Relaxed structures: P42/mnm NiF2(100) on P42/nmc ZrO2(100)

4 cells of NiF2(100) on 3 of ZrO2(100), with [001] along [011]; the film is strained by +3.5% and −4.1% in the plane and +1.0% along its normal. The learned potential PET-MAD placed the film on the substrate, for up to three pairs of terminations. DFT then relaxed up to 6 Å on each side of the interface, with the rest of the substrate held and the rest of the film rigid, and the same atoms of each slab alone.

The interface (64 F, 32 Ni, 66 O and 33 Zr atoms), relaxed in r2SCAN+rVV10:
195
Lattice="3.5958 5.2012 0 -7.1917 5.2012 0 0 0 51.84" pbc="T T F"
O -1.799 3.429 6.83
O 1.797 3.429 6.83
O -5.395 6.178 6.775
O -1.799 6.178 6.775
O 1.797 6.178 6.775
O -1.799 8.63 6.83
Zr 0 2.107 7.114
Zr -3.596 7.309 7.114
Zr 0 7.309 7.114
Zr -5.393 4.759 8.38
Zr -1.797 4.759 8.38
Zr 1.799 4.759 8.38
O 0.001 0.749 8.634
O -3.594 5.95 8.634
O 0.001 5.95 8.634
O -3.597 3.389 8.667
O -0.001 3.389 8.667
O -3.597 8.59 8.667
O -5.396 4.185 10.444
O -1.8 4.185 10.444
O 1.796 4.185 10.444
O -1.797 1.598 10.598
Zr 0.003 2.546 10.601
O -5.393 6.799 10.598
O -1.797 6.799 10.598
Zr -3.593 7.747 10.601
Zr 0.003 7.747 10.601
O 0 1.041 12.286
O -3.596 3.642 12.286
O 0 3.642 12.286
Zr -5.394 5.201 12.286
Zr -1.798 5.201 12.286
Zr 1.798 5.201 12.286
O -3.596 6.242 12.286
O 0 6.242 12.286
O -3.596 8.843 12.286
O -1.798 1.56 14.083
Zr -3.596 2.601 14.083
Zr 0 2.601 14.083
O -5.394 4.16 14.083
O -1.798 4.16 14.083
O 1.798 4.16 14.083
O -5.394 6.761 14.083
O -1.798 6.761 14.083
Zr -3.596 7.802 14.083
O 0 1.041 15.881
O -3.596 3.642 15.881
O 0 3.642 15.881
Zr -5.394 5.201 15.881
Zr -1.798 5.201 15.881
Zr 1.798 5.201 15.881
O -3.596 6.242 15.881
O 0 6.242 15.881
O -3.596 8.843 15.881
O -1.798 1.56 17.679
Zr -3.596 2.601 17.679
Zr 0 2.601 17.679
O -5.394 4.16 17.679
O -1.798 4.16 17.679
O 1.798 4.16 17.679
O -5.394 6.761 17.679
O -1.798 6.761 17.679
Zr -3.596 7.802 17.679
O 0 1.041 19.477
O -3.596 3.642 19.477
O 0 3.642 19.477
Zr -5.394 5.201 19.477
Zr -1.798 5.201 19.477
Zr 1.798 5.201 19.477
O -3.596 6.242 19.477
O 0 6.242 19.477
O -3.596 8.843 19.477
Zr -0.027 2.648 21.249
O -5.364 4.117 21.243
Zr 0.005 7.702 21.219
Zr -3.633 7.781 21.218
O -1.745 1.568 21.27
O -1.725 4.205 21.274
O 1.788 4.151 21.298
O -5.397 6.715 21.311
O -1.871 6.78 21.259
O -3.461 3.596 22.975
Zr -5.332 4.999 23.05
O -0.086 6.173 22.98
O -0.066 3.649 23.114
O -3.549 8.808 23.06
Zr 1.784 4.805 23.339
Zr -1.82 5.02 23.334
O 0.231 0.946 23.414
O -3.686 6.197 23.448
Zr 0.032 7.518 24.625
O -5.239 3.8 24.735
O 1.699 6.282 24.708
O 1.828 3.292 24.782
Zr -0.179 2.374 24.854
Zr -3.314 7.791 24.898
O -1.854 3.666 25.001
O -1.703 6.445 25.017
F -4.331 6.872 26.64
O -0.145 1.847 26.725
F 0.397 7.39 26.745
F -3.204 9.247 26.651
F -0.107 4.493 26.857
Ni -1.519 3.214 27.319
Ni -6.249 5.914 27.788
Ni -0.59 6.028 27.904
Ni -4.425 8.455 27.897
F -2.213 5.032 28.454
F 3.051 5.018 28.789
F 1.356 2.378 28.873
F -0.515 7.591 28.945
F -5.002 5.021 29.053
F -3.186 7.622 29.145
F -1.354 2.51 29.183
F 0.406 5.081 29.311
Ni -3.367 5.798 30.006
Ni 0.203 3.277 30.193
Ni 1.987 5.913 30.172
Ni -1.625 8.467 30.158
F -3.588 4.089 31.027
F -0.008 1.48 31.07
F 1.803 4.096 31.083
F -1.843 6.625 31.054
F -4.491 6.652 31.497
F -0.894 4.069 31.589
F 0.904 6.682 31.592
F -2.709 9.286 31.556
Ni -2.504 3.268 32.471
Ni -6.1 5.869 32.471
Ni -0.706 5.869 32.471
Ni -4.302 8.47 32.471
F 1.278 2.472 33.381
F -2.317 5.073 33.381
F 3.076 5.073 33.381
F -0.52 7.673 33.381
F -1.418 2.471 33.891
F -5.014 5.071 33.891
F 0.38 5.071 33.891
F -3.216 7.672 33.891
Ni 0.194 3.269 34.802
Ni -3.402 5.869 34.802
Ni 1.992 5.869 34.802
Ni -1.604 8.47 34.802
F 0.008 1.463 35.714
F -3.588 4.064 35.714
F 1.806 4.064 35.714
F -1.79 6.664 35.714
F -0.892 4.065 36.224
F -4.488 6.665 36.224
F 0.906 6.665 36.224
F -2.69 9.266 36.224
Ni -2.504 3.268 37.137
Ni -6.1 5.869 37.137
Ni -0.706 5.869 37.137
Ni -4.302 8.47 37.137
F 1.278 2.472 38.047
F -2.317 5.073 38.047
F 3.076 5.073 38.047
F -0.52 7.673 38.047
F -1.418 2.471 38.557
F -5.014 5.071 38.557
F 0.38 5.071 38.557
F -3.216 7.672 38.557
Ni 0.194 3.269 39.468
Ni -3.402 5.869 39.468
Ni 1.992 5.869 39.468
Ni -1.604 8.47 39.468
F 0.022 1.452 40.346
F -3.574 4.052 40.346
F 1.819 4.052 40.346
F -1.776 6.653 40.346
F -0.872 4.045 40.908
F -4.468 6.645 40.908
F 0.926 6.645 40.908
F -2.67 9.246 40.908
Ni -2.509 3.268 41.782
Ni -6.104 5.868 41.782
Ni -0.711 5.868 41.782
Ni -4.306 8.469 41.782
F 1.225 2.506 42.638
F -2.371 5.106 42.638
F 3.023 5.106 42.638
F -0.573 7.707 42.638
F -1.517 2.542 43.297
F -5.113 5.143 43.297
F 0.281 5.143 43.297
F -3.315 7.744 43.297
Ni 0.244 3.226 44.139
Ni -3.352 5.827 44.139
Ni 2.042 5.827 44.139
Ni -1.554 8.427 44.139
F -0.153 1.577 45.071
F -3.749 4.178 45.071
F 1.644 4.178 45.071
F -1.951 6.778 45.071

The strained slab of P42/mnm NiF2(100) alone (64 F and 32 Ni atoms), relaxed in r2SCAN+rVV10:
96
Lattice="3.5958 5.2012 0 -7.1917 5.2012 0 0 0 32" pbc="T T F"
F -0.98 4.129 6.919
F -4.576 6.733 6.921
F 0.816 6.734 6.915
F -2.782 9.333 6.915
Ni -2.455 3.232 7.821
Ni -6.048 5.831 7.82
Ni -0.654 5.831 7.818
Ni -4.253 8.434 7.822
F 1.226 2.502 8.662
F -2.369 5.108 8.656
F 3.029 5.104 8.662
F -0.57 7.702 8.661
F -1.45 2.492 9.319
F -5.046 5.086 9.317
F 0.35 5.089 9.314
F -3.245 7.693 9.317
Ni 0.212 3.255 10.168
Ni -3.386 5.856 10.162
Ni 2.01 5.855 10.165
Ni -1.583 8.453 10.169
F 0.058 1.429 11.038
F -3.537 4.037 11.042
F 1.853 4.034 11.043
F -1.741 6.626 11.036
F -0.842 4.03 11.634
F -4.44 6.63 11.626
F 0.952 6.632 11.624
F -2.641 9.231 11.629
Ni -2.475 3.245 12.501
Ni -6.071 5.846 12.501
Ni -0.677 5.846 12.501
Ni -4.273 8.446 12.501
F 1.307 2.449 13.411
F -2.288 5.049 13.411
F 3.105 5.049 13.411
F -0.491 7.65 13.411
F -1.389 2.447 13.922
F -4.985 5.048 13.922
F 0.409 5.048 13.922
F -3.187 7.648 13.922
Ni 0.223 3.245 14.833
Ni -3.373 5.846 14.833
Ni 2.021 5.846 14.833
Ni -1.575 8.446 14.833
F 0.037 1.44 15.744
F -3.559 4.04 15.744
F 1.835 4.04 15.744
F -1.761 6.641 15.744
F -0.863 4.041 16.255
F -4.459 6.642 16.255
F 0.935 6.642 16.255
F -2.661 9.242 16.255
Ni -2.475 3.245 17.167
Ni -6.071 5.846 17.167
Ni -0.677 5.846 17.167
Ni -4.273 8.446 17.167
F 1.307 2.449 18.077
F -2.288 5.049 18.077
F 3.105 5.049 18.077
F -0.491 7.65 18.077
F -1.389 2.447 18.588
F -4.985 5.048 18.588
F 0.409 5.048 18.588
F -3.187 7.648 18.588
Ni 0.223 3.245 19.499
Ni -3.373 5.846 19.499
Ni 2.021 5.846 19.499
Ni -1.575 8.446 19.499
F 0.051 1.428 20.377
F -3.545 4.029 20.377
F 1.849 4.029 20.377
F -1.747 6.629 20.377
F -0.843 4.021 20.939
F -4.439 6.622 20.939
F 0.955 6.622 20.939
F -2.641 9.222 20.939
Ni -2.48 3.244 21.813
Ni -6.075 5.845 21.813
Ni -0.682 5.845 21.813
Ni -4.277 8.445 21.813
F 1.254 2.482 22.669
F -2.342 5.083 22.669
F 3.052 5.083 22.669
F -0.544 7.683 22.669
F -1.488 2.519 23.328
F -5.084 5.119 23.328
F 0.31 5.119 23.328
F -3.286 7.72 23.328
Ni 0.273 3.203 24.17
Ni -3.323 5.803 24.17
Ni 2.071 5.803 24.17
Ni -1.525 8.404 24.17
F -0.124 1.554 25.101
F -3.72 4.154 25.101
F 1.674 4.154 25.101
F -1.922 6.755 25.101
